Relaxed crystal structures

Bi2Sn3Te6 (R-3m), relaxed in HSE06:
{"group": "R-3m", "cell": {"a": 4.446, "c": 65.127}, "sites": [["Bi", "6c", 0, 0, 0.4501], ["Sn", "3a", 0, 0, 0], ["Sn", "6c", 0, 0, 0.2761], ["Te", "6c", 0, 0, 0.0854], ["Te", "6c", 0, 0, 0.1911], ["Te", "6c", 0, 0, 0.3618]]}

ZnIn2SnP4 (I-4), relaxed in HSE06:
{"group": "I-4", "cell": {"a": 5.788, "c": 11.55}, "sites": [["In", "2a", 0, 0, 0], ["In", "2c", 0, 0.5, 0.25], ["Sn", "2b", 0, 0, 0.5], ["Zn", "2d", 0, 0.5, 0.75], ["P", "8g", 0.236, 0.258, 0.6296]]}

Mg3HgTe4 (P-43m), relaxed in HSE06:
{"group": "P-43m", "cell": {"a": 6.488}, "sites": [["Mg", "3c", 0, 0.5, 0.5], ["Hg", "1a", 0, 0, 0], ["Te", "4e", 0.2532, 0.2532, 0.2532]]}
